Relaxed structures from a DFT study of Bi on Ga's site in GaAl7N8 (Cm)

They can include metastable forms and reference structures, such as a clean host or a free molecule. Learned potentials proposed many of the starting structures, and made any amorphous part.

A periodic cell (Al28BiGa3N32, charge -2, net moment 2 μB), relaxed in HSE06:
64
Lattice="-5.0094 -6.2314 -5.3961 5.0094 -6.2314 5.3961 -5.0098 -6.2314 5.3975" pbc="T T T"
Al -4.969 -7.785 -2.704
N -4.365 -9.354 -1.809
Al -7.507 -9.341 -1.8
Al -2.478 -9.344 -1.793
N -4.404 -6.221 -1.781
Al -2.504 -6.221 -1.78
Al -2.478 -3.098 -1.793
N -6.798 -12.452 0.01
Al -4.779 -12.452 0.005
Bi -0.325 -12.452 -0.007
N -6.926 -9.31 -0.027
Ga -5.013 -9.307 -0.009
N -1.907 -9.341 0.02
Al -4.994 -6.221 0.014
N -1.95 -6.221 0.021
N -1.907 -3.1 0.02
Al -7.376 -10.887 0.927
Al -2.611 -10.854 0.932
N -4.393 -7.752 0.903
Al -2.506 -7.779 0.92
N 0.618 -7.796 0.878
Al -2.506 -4.662 0.92
N 0.618 -4.645 0.878
N -4.494 -10.83 0.998
N 0.847 -10.64 1.071
N 0.847 -1.802 1.071
N -1.892 -14.018 2.697
N -1.892 -10.887 2.697
Al 0.04 -10.888 2.693
Al -4.974 -7.753 2.709
N -1.854 -7.83 2.681
Al 0.012 -7.814 2.654
N -1.854 -4.611 2.681
Al 0.012 -4.627 2.654
N -6.867 -14.001 2.773
Al -5.002 -14.026 2.761
N -6.867 -10.904 2.773
Al -5.002 -10.879 2.761
N -4.144 -6.221 3.29
N 0.494 -6.221 3.466
Al 2.386 -6.22 3.526
N -4.394 -15.585 3.614
N -4.354 -12.452 3.567
Al -2.46 -12.452 3.588
N -4.394 -9.319 3.614
Al -2.497 -9.332 3.597
N 0.644 -9.319 3.587
Al -2.345 -6.221 3.583
Al -4.977 -15.607 5.415
Ga -5.01 -12.452 5.395
N -1.892 -12.452 5.395
N -1.916 -9.363 5.37
Ga -0.004 -9.366 5.387
Al -4.977 -9.297 5.415
N 2.282 -6.221 5.379
Al -2.505 -14.019 6.28
Al -2.505 -10.885 6.28
N 0.617 -10.921 6.299
Al -2.366 -7.786 6.323
Al 2.398 -7.819 6.328
N 0.515 -7.843 6.394
N -1.901 -14.003 8.076
N -1.901 -10.902 8.076
Al 0.035 -10.92 8.105

A periodic cell (Al28BiGa3N32, charge +2), relaxed in DD-RSH-CAM:
64
Lattice="-5.0094 -6.2314 -5.3961 5.0094 -6.2314 5.3961 -5.0098 -6.2314 5.3975" pbc="T T T"
Al -5.017 -7.814 -2.624
Al -7.518 -9.351 -1.801
N -4.371 -9.36 -1.835
Al -2.48 -9.351 -1.799
N -4.414 -6.23 -1.818
Al -2.503 -6.23 -1.801
Al -2.481 -3.108 -1.799
N -6.96 -12.461 0.003
Al -5.021 -12.462 0.006
N -1.895 -9.358 0.005
N -6.956 -9.334 -0.006
Ga -5.011 -9.345 -0.014
Al -4.997 -6.23 -0.006
N -1.949 -6.23 -0.005
N -1.895 -3.102 0.005
Al -7.423 -10.873 0.927
N -4.428 -10.936 0.924
Al -2.562 -10.847 0.94
N -4.383 -7.762 0.894
Al -2.493 -7.785 0.895
N 0.626 -7.803 0.925
Al -2.493 -4.675 0.895
N 0.626 -4.657 0.925
N 0.66 -10.776 0.976
N 0.661 -1.683 0.976
Al -5.016 -7.84 2.632
N -6.897 -14.021 2.718
Al -5.004 -14.007 2.717
N -1.896 -14.023 2.696
N -6.897 -10.902 2.717
Al -5.004 -10.916 2.717
N -1.896 -10.899 2.695
N -1.889 -7.803 2.689
Al 0.004 -7.795 2.692
N -1.889 -4.657 2.689
Al 0.004 -4.664 2.692
Al -0.008 -10.877 2.773
N -4.336 -6.23 3.432
Al 2.437 -6.23 3.528
N -4.415 -15.585 3.599
N -4.376 -12.461 3.563
Al -2.487 -12.461 3.6
N -4.416 -9.337 3.599
Al -2.509 -9.34 3.595
N 0.638 -9.331 3.562
Al -2.394 -6.23 3.554
N 0.56 -6.229 3.6
Al -5.012 -15.498 5.384
Ga -5.009 -12.461 5.394
N -1.889 -12.461 5.393
Al -5.012 -9.423 5.384
N -1.947 -9.357 5.39
Ga -0.001 -9.346 5.383
Bi -4.987 -6.231 5.385
N 2.947 -6.229 5.395
Al -2.494 -14.006 6.29
Al -2.494 -10.917 6.29
N 0.626 -10.929 6.291
Al -2.412 -7.818 6.323
N 0.582 -7.755 6.321
Al 2.449 -7.843 6.336
Al -0.006 -10.851 8.028
N -1.892 -14.007 8.099
N -1.892 -10.915 8.099

A periodic cell (Al28BiGa3N32, charge +1, net moment 1 μB), relaxed in DD-RSH-CAM:
64
Lattice="-5.0094 -6.2314 -5.3961 5.0094 -6.2314 5.3961 -5.0098 -6.2314 5.3975" pbc="T T T"
Al -5.003 -7.825 -2.637
Al -7.517 -9.35 -1.803
N -4.367 -9.372 -1.822
Al -2.476 -9.357 -1.794
N -4.414 -6.23 -1.818
Al -2.506 -6.23 -1.8
Al -2.476 -3.102 -1.793
N -6.951 -12.461 0.004
Al -5.007 -12.461 0.009
N -2.199 -12.461 0.002
N -1.892 -9.362 0.01
N -6.953 -9.329 -0.01
Ga -5.015 -9.348 -0.015
Al -4.993 -6.23 -0.01
N -1.952 -6.23 -0.002
N -1.892 -3.097 0.01
Al -7.432 -10.868 0.932
N -4.451 -10.924 0.94
Al -2.578 -10.861 0.934
N -4.384 -7.77 0.879
Al -2.494 -7.79 0.894
N 0.628 -7.792 0.92
Al -2.494 -4.669 0.894
N 0.628 -4.668 0.92
N 0.697 -10.717 1.016
N 0.697 -1.743 1.016
Al -5.001 -7.82 2.628
N -6.893 -14.021 2.73
Al -5.007 -14.013 2.726
N -1.894 -14.025 2.695
N -6.893 -10.901 2.73
Al -5.007 -10.909 2.726
N -1.894 -10.898 2.695
N -1.88 -7.812 2.683
Al 0.006 -7.796 2.687
Al 0.006 -4.663 2.687
N -1.88 -4.647 2.683
Al 0.006 -10.866 2.76
N -4.285 -6.23 3.339
Al -2.398 -6.23 3.544
Al 2.423 -6.23 3.544
N -4.414 -15.589 3.6
N -4.371 -12.461 3.564
Al -2.479 -12.461 3.595
N -4.414 -9.333 3.6
Al -2.508 -9.341 3.593
N 0.642 -9.319 3.574
N 0.54 -6.23 3.586
Al -4.998 -15.514 5.401
Ga -5.01 -12.461 5.393
N -1.886 -12.461 5.391
Al -4.998 -9.409 5.401
N -1.944 -9.362 5.386
Ga -0.006 -9.343 5.381
Bi -5.009 -6.23 5.37
Al -2.493 -14.006 6.291
Al -2.493 -10.916 6.29
N 0.626 -10.921 6.275
Al -2.423 -7.823 6.329
N 0.558 -7.767 6.336
Al 2.431 -7.829 6.331
Al 0.008 -10.871 8.024
N -1.891 -14.004 8.096
N -1.891 -10.919 8.096

A periodic cell (Al28BiGa3N32), relaxed in DD-RSH-CAM:
64
Lattice="-5.0094 -6.2314 -5.3961 5.0094 -6.2314 5.3961 -5.0098 -6.2314 5.3975" pbc="T T T"
Al -4.99 -7.831 -2.644
N -4.371 -9.38 -1.801
Al -2.479 -9.367 -1.774
N -4.419 -6.231 -1.803
Al -2.514 -6.231 -1.779
Al -2.479 -3.095 -1.774
N -6.904 -12.462 0.021
Al -4.898 -12.462 0.027
N -2.478 -12.462 0.012
N -1.895 -9.372 0.03
N -6.959 -9.32 -0.002
Ga -5.031 -9.336 0
Al 0.023 -9.309 0.034
Al -4.999 -6.231 0.001
N -1.956 -6.231 0.018
Ga -0.004 -6.231 0.01
Al 0.023 -3.153 0.033
N -1.894 -3.09 0.03
Al -7.418 -10.877 0.945
Al -2.623 -10.873 0.944
N -4.389 -7.766 0.888
Al -2.501 -7.796 0.91
N 0.623 -7.794 0.927
Al -2.501 -4.665 0.91
N 0.623 -4.668 0.927
N -4.496 -10.88 0.986
N 0.742 -10.704 1.042
N 0.741 -1.757 1.041
N -1.894 -14.024 2.701
N -1.894 -10.901 2.701
Al -4.987 -7.796 2.652
N -1.886 -7.826 2.693
Al -0.009 -7.804 2.69
Al -0.009 -4.658 2.69
N -1.886 -4.636 2.693
N -6.901 -14.023 2.764
Al -5.023 -14.026 2.759
N -6.901 -10.901 2.764
Al -5.023 -10.898 2.759
Al 0.02 -10.862 2.752
N -4.242 -6.231 3.345
N 0.495 -6.231 3.549
N -4.418 -15.598 3.623
Al -2.513 -15.577 3.605
N -4.374 -12.462 3.577
Al -2.476 -12.462 3.601
N -4.418 -9.326 3.623
Al -2.513 -9.347 3.605
N 0.638 -9.313 3.595
Al -2.386 -6.231 3.57
Al 2.378 -6.231 3.566
N -1.893 -12.462 5.403
N -1.95 -9.373 5.394
Ga -0.022 -9.357 5.396
Bi 4.937 -6.23 5.393
Al -2.499 -14.008 6.308
Al -2.499 -10.916 6.308
N 0.62 -10.928 6.284
Al -2.408 -7.816 6.341
Al 2.387 -7.82 6.34
N 0.513 -7.813 6.383
Al 0.023 -10.897 8.049
N -1.892 -13.998 8.111
N -1.892 -10.927 8.111

A periodic cell (Al28BiGa3N32, charge -1, net moment 1 μB), relaxed in DD-RSH-CAM:
64
Lattice="-5.0094 -6.2314 -5.3961 5.0094 -6.2314 5.3961 -5.0098 -6.2314 5.3975" pbc="T T T"
Al -4.962 -7.809 -2.69
N -4.37 -9.368 -1.807
Al -2.479 -9.348 -1.794
N -4.404 -6.225 -1.791
Al -2.501 -6.223 -1.781
Al -2.466 -3.086 -1.779
Bi -0.195 -12.307 -0.094
N -6.836 -12.456 0.013
Al -4.794 -12.458 0.014
N -6.947 -9.314 -0.01
Ga -5.024 -9.317 -0.01
N -1.911 -9.338 0.02
Al -4.994 -6.218 0.005
N -1.947 -6.216 0.017
N -1.886 -3.082 0.023
Al -7.379 -10.89 0.939
Al -2.63 -10.846 0.923
N -4.388 -7.751 0.887
Al -2.5 -7.777 0.906
N 0.625 -7.812 0.898
Al -2.497 -4.653 0.911
N 0.619 -4.662 0.895
N -4.498 -10.844 0.996
N 0.798 -10.699 1.069
N 0.805 -1.783 1.054
N -1.875 -14.01 2.688
N -1.875 -10.897 2.676
Al 0.048 -10.868 2.744
Al -4.966 -7.792 2.66
N -1.866 -7.827 2.677
Al 0.003 -7.809 2.664
N -1.874 -4.626 2.686
Al 0 -4.639 2.663
N -6.875 -14.005 2.764
Al -5.004 -14.022 2.751
N -6.879 -10.894 2.771
Al -5.01 -10.887 2.761
N -4.194 -6.252 3.332
N 0.491 -6.224 3.493
Al 2.368 -6.205 3.532
N -4.386 -15.577 3.609
Al -2.494 -15.563 3.594
N -4.355 -12.454 3.566
Al -2.459 -12.455 3.583
N -4.397 -9.324 3.614
Al -2.495 -9.341 3.589
N 0.653 -9.308 3.591
Al -2.35 -6.232 3.58
Al -4.988 -15.591 5.407
Ga -5.004 -12.465 5.397
N -1.89 -12.454 5.391
N -1.925 -9.366 5.366
Ga -0.005 -9.36 5.399
Al -4.964 -9.332 5.43
N 2.366 -6.216 5.384
Al -2.498 -14.007 6.293
Al -2.505 -10.892 6.279
N 0.624 -10.927 6.303
Al -2.395 -7.798 6.324
Al 2.411 -7.806 6.327
N 0.53 -7.832 6.388
N -1.881 -13.985 8.103
N -1.906 -10.904 8.072
Al 0.023 -10.904 8.094

A periodic cell (Al28BiGa3N32, charge -2), relaxed in DD-RSH-CAM:
64
Lattice="-5.0094 -6.2314 -5.3961 5.0094 -6.2314 5.3961 -5.0098 -6.2314 5.3975" pbc="T T T"
Al -4.948 -7.814 -2.702
N -4.389 -9.377 -1.774
Al -7.495 -9.326 -1.804
Al -2.503 -9.331 -1.812
N -4.403 -6.227 -1.776
Al -2.5 -6.222 -1.779
Al -2.464 -3.084 -1.778
Bi -0.254 -12.227 -0.145
N -6.82 -12.463 0.016
Al -4.779 -12.458 0.009
N -2.69 -12.427 -0.029
N -6.952 -9.319 -0.005
Ga -5.033 -9.317 0.008
N -1.946 -9.306 0.013
N -1.959 -6.209 0.021
N -1.888 -3.082 0.022
Al -7.383 -10.904 0.942
Al -2.638 -10.824 0.908
Al -2.515 -7.765 0.909
N 0.615 -7.837 0.882
N -4.402 -7.747 0.9
N 0.602 -4.691 0.875
Al -2.502 -4.647 0.922
N -4.504 -10.843 1.012
N 0.814 -10.695 1.092
N 0.894 -1.942 1.15
Al -4.985 -14.017 2.747
N -1.867 -14.004 2.687
N -1.873 -10.895 2.663
Al 0.055 -10.88 2.74
Al -4.965 -7.788 2.68
N -1.861 -7.828 2.671
Al 0.005 -7.821 2.651
N -1.869 -4.623 2.691
Al 0.003 -4.633 2.652
N -6.846 -13.991 2.779
N -6.872 -10.892 2.78
Al -5.007 -10.884 2.774
N -4.176 -6.261 3.31
N 0.483 -6.23 3.472
Al 2.358 -6.183 3.513
N -4.364 -15.556 3.598
Al -2.452 -12.453 3.58
N -4.346 -12.45 3.564
N -4.39 -9.325 3.62
Al -2.488 -9.338 3.581
N 0.66 -9.313 3.591
Al -2.349 -6.236 3.588
N -1.897 -9.372 5.34
Al -5.013 -15.645 5.382
Ga -5.014 -12.487 5.392
N -1.899 -12.452 5.39
Al 0.007 -12.446 5.416
Ga 0.012 -9.362 5.405
Al -4.955 -9.317 5.446
Al -2.51 -14.012 6.288
Al -2.526 -10.871 6.263
N 0.621 -10.927 6.32
Al -2.386 -7.817 6.334
Al 2.447 -7.782 6.312
N 0.551 -7.829 6.386
N -1.937 -10.882 8.042
N -1.887 -13.977 8.103
Al 0.004 -10.905 8.142

A periodic cell (Al28BiGa3N32, charge -3, net moment 1 μB), relaxed in DD-RSH-CAM:
64
Lattice="-5.0094 -6.2314 -5.3961 5.0094 -6.2314 5.3961 -5.0098 -6.2314 5.3975" pbc="T T T"
Al -4.957 -7.79 -2.719
N -4.384 -9.361 -1.783
Al -7.498 -9.337 -1.801
Al -2.503 -9.325 -1.812
N -4.402 -6.224 -1.77
Al -2.499 -6.219 -1.774
Al -2.477 -3.096 -1.792
Bi -0.403 -12.332 -0.098
N -6.789 -12.459 0.015
Al -4.771 -12.456 0.008
Al -0.001 -9.446 0.001
N -6.926 -9.314 -0.025
Ga -5.015 -9.308 0.008
N -1.951 -9.301 0.013
N -1.962 -6.212 0.028
Ga -0.008 -6.244 -0.005
N -1.912 -3.101 0.021
Al -7.367 -10.893 0.938
Al -2.608 -10.842 0.909
Al -2.524 -7.763 0.925
N 0.605 -7.829 0.863
N -4.41 -7.745 0.914
Al -2.516 -4.657 0.931
N 0.597 -4.667 0.858
N -4.493 -10.831 1.013
N 0.879 -10.63 1.108
N 0.92 -1.936 1.153
Al 0.02 -7.825 2.642
Al 0.019 -4.622 2.642
N -1.884 -14.011 2.695
N -1.888 -10.887 2.686
Al 0.051 -10.895 2.696
N -1.841 -7.835 2.674
Al -4.975 -7.749 2.725
N -1.845 -4.608 2.684
N -6.84 -13.986 2.787
Al -4.983 -14.028 2.76
N -6.851 -10.903 2.788
Al -4.992 -10.878 2.772
N -4.107 -6.236 3.261
N 0.489 -6.225 3.45
Al 2.383 -6.199 3.514
N -4.375 -15.577 3.61
N -4.345 -12.453 3.566
Al -2.455 -12.451 3.583
N -4.386 -9.317 3.618
Al -2.488 -9.33 3.588
N 0.651 -9.322 3.592
Al -2.327 -6.226 3.582
N -1.894 -9.366 5.344
N -1.903 -12.451 5.393
Al 0.006 -12.447 5.423
Ga 0.012 -9.37 5.4
Al -4.972 -9.271 5.431
N 2.238 -6.213 5.366
Al -2.521 -14.028 6.272
Al -2.532 -10.861 6.259
N 0.608 -10.926 6.323
Al -2.365 -7.807 6.334
Al 2.433 -7.796 6.314
N 0.535 -7.844 6.399
N -1.94 -10.876 8.038
N -1.91 -14.001 8.069
Al 0.007 -10.933 8.162

A periodic cell (Al28BiGa3N32, charge -4), relaxed in DD-RSH-CAM:
64
Lattice="-5.0094 -6.2314 -5.3961 5.0094 -6.2314 5.3961 -5.0098 -6.2314 5.3975" pbc="T T T"
Al -4.987 -7.781 -2.752
Al -7.512 -9.37 -1.804
N -4.384 -9.366 -1.806
Al -2.509 -9.346 -1.814
N -4.415 -6.241 -1.775
Al -2.514 -6.241 -1.778
Al -2.51 -3.136 -1.814
Al 0 -9.465 0.012
N -6.914 -9.334 -0.05
Ga -5.011 -9.326 -0.008
N -1.956 -9.331 0.012
Al -5.018 -6.241 0.025
N -1.983 -6.241 0.026
Ga -0.028 -6.241 -0.011
N -1.956 -3.151 0.012
Al 0 -3.017 0.011
N 0.588 -7.821 0.839
N 0.588 -4.661 0.84
Al -7.369 -10.897 0.931
Al -2.594 -10.883 0.914
N -4.429 -7.773 0.909
Al -2.547 -7.786 0.939
Al -2.547 -4.696 0.939
N -4.496 -10.848 1.005
N 0.928 -10.537 1.142
N 0.927 -1.942 1.141
Al 0.022 -10.933 2.645
Al 0.024 -7.853 2.627
Al 0.024 -4.63 2.626
N -1.922 -14.043 2.707
N -1.922 -10.902 2.707
N -1.83 -7.87 2.671
N -1.83 -4.613 2.671
Al -4.992 -14.055 2.764
N -6.847 -14.008 2.787
N -6.847 -10.938 2.787
Al -4.993 -10.89 2.764
Al -5.001 -7.735 2.764
N -4.042 -6.241 3.141
N 0.484 -6.241 3.427
Al 2.397 -6.241 3.511
N -4.396 -15.613 3.611
N -4.361 -12.473 3.56
Al -2.475 -12.472 3.585
N -4.396 -9.332 3.611
Al -2.503 -9.343 3.593
N 0.625 -9.348 3.591
Al -2.317 -6.241 3.558
N -1.905 -9.38 5.347
N -1.92 -12.473 5.391
Ga -0.001 -9.388 5.389
N -1.776 -6.241 5.401
Al 0.228 -6.241 5.393
N 2.187 -6.24 5.355
Bi 4.52 -6.242 5.361
Al -2.541 -14.068 6.255
Al -2.54 -10.878 6.255
N 0.58 -10.941 6.305
Al -2.36 -7.816 6.327
Al 2.416 -7.83 6.309
N 0.514 -7.865 6.401
N -1.945 -14.045 8.039
N -1.945 -10.9 8.039
Al 0.008 -10.979 8.16

A periodic cell (Al28BiGa3N32, charge -2, net moment 2 μB), relaxed in DD-RSH-CAM:
64
Lattice="-5.0094 -6.2314 -5.3961 5.0094 -6.2314 5.3961 -5.0098 -6.2314 5.3975" pbc="T T T"
Al -4.968 -7.785 -2.704
N -4.365 -9.354 -1.811
Al -7.506 -9.341 -1.799
Al -2.479 -9.344 -1.793
N -4.402 -6.221 -1.782
Al -2.501 -6.221 -1.779
Al -2.479 -3.098 -1.793
N -6.801 -12.452 0.011
Al -4.776 -12.452 0.007
Bi -0.321 -12.452 -0.007
N -6.926 -9.309 -0.026
Ga -5.012 -9.307 -0.008
N -1.908 -9.341 0.021
Al -4.993 -6.221 0.014
N -1.95 -6.221 0.021
N -1.908 -3.1 0.021
Al -7.379 -10.885 0.927
Al -2.612 -10.857 0.931
Al -2.507 -7.779 0.919
N 0.619 -7.798 0.881
N -4.393 -7.75 0.904
Al -2.507 -4.663 0.919
N 0.619 -4.644 0.881
N -4.492 -10.831 0.999
N 0.846 -10.64 1.071
N 0.846 -1.802 1.071
N -1.893 -14.018 2.698
N -1.892 -10.886 2.697
Al 0.041 -10.888 2.692
Al -4.974 -7.753 2.709
N -1.854 -7.829 2.681
Al 0.011 -7.813 2.654
N -1.854 -4.612 2.681
Al 0.012 -4.628 2.654
N -6.867 -14.002 2.772
Al -5.002 -14.026 2.759
N -6.867 -10.903 2.772
Al -5.002 -10.879 2.759
N -4.145 -6.221 3.29
N 0.495 -6.221 3.466
Al 2.384 -6.22 3.527
N -4.393 -15.584 3.613
N -4.355 -12.452 3.565
Al -2.462 -12.452 3.586
N -4.393 -9.32 3.613
Al -2.496 -9.332 3.597
N 0.644 -9.318 3.585
Al -2.347 -6.221 3.582
Al -4.976 -15.606 5.416
Ga -5.008 -12.452 5.395
N -1.893 -12.453 5.394
N -1.917 -9.364 5.37
Ga -0.003 -9.366 5.388
Al -4.976 -9.298 5.416
N 2.281 -6.221 5.378
Al -2.505 -14.02 6.28
Al -2.505 -10.885 6.28
N 0.617 -10.923 6.3
Al -2.369 -7.788 6.323
Al 2.397 -7.816 6.328
N 0.518 -7.842 6.395
N -1.902 -14.002 8.076
N -1.902 -10.902 8.076
Al 0.036 -10.92 8.105
